Relaxed surfaces of C2CdBr2 (P-3m1)

Miller indices refer to the conventional cell with roughly a = 4.2 Å, c = 22.1 Å. A slab's termination, or an adsorbate's site, needn't be the most stable one. Unless it was free, the lattice is the bulk crystal's, which may come from another functional.

A (0001) slab (6 Br, 6 C and 3 Cd atoms), relaxed in r2SCAN+D4 with the first 5 atoms held:
15
Lattice="4.2019 0 0 -2.1009 3.6389 0 0 0 32.8804" pbc="T T F"
Cd 0 0 12.109
Br 2.101 1.213 13.569
Br 0 2.426 16.704
Cd 0 0 18.167
Br 2.101 1.213 19.631
C 1.4 0 7.19
C 2.801 0 7.19
C -0.7 1.213 7.19
C 0.7 1.213 7.19
C -1.401 2.426 7.19
C 1.401 2.426 7.19
Br 0 2.426 10.644
Br 0 2.426 22.766
Cd 0 0 24.226
Br 2.101 1.213 25.69

A (0001) slab (6 Br, 6 C and 3 Cd atoms), relaxed in r2SCAN+D4 with the first 9 atoms held:
15
Lattice="4.2019 0 0 -2.1009 3.6389 0 0 0 33.1993" pbc="T T F"
Br 0 2.426 13.252
Cd 0 0 14.712
Br 2.101 1.213 16.176
C 1.4 0 19.631
C 2.801 0 19.631
C -0.7 1.213 19.631
C 0.7 1.213 19.631
C -1.401 2.426 19.631
C 1.401 2.426 19.631
Br 0 2.426 7.171
Cd 0 0 8.64
Br 2.101 1.213 10.105
Br 0 2.426 23.087
Cd 0 0 24.549
Br 2.101 1.213 26.02
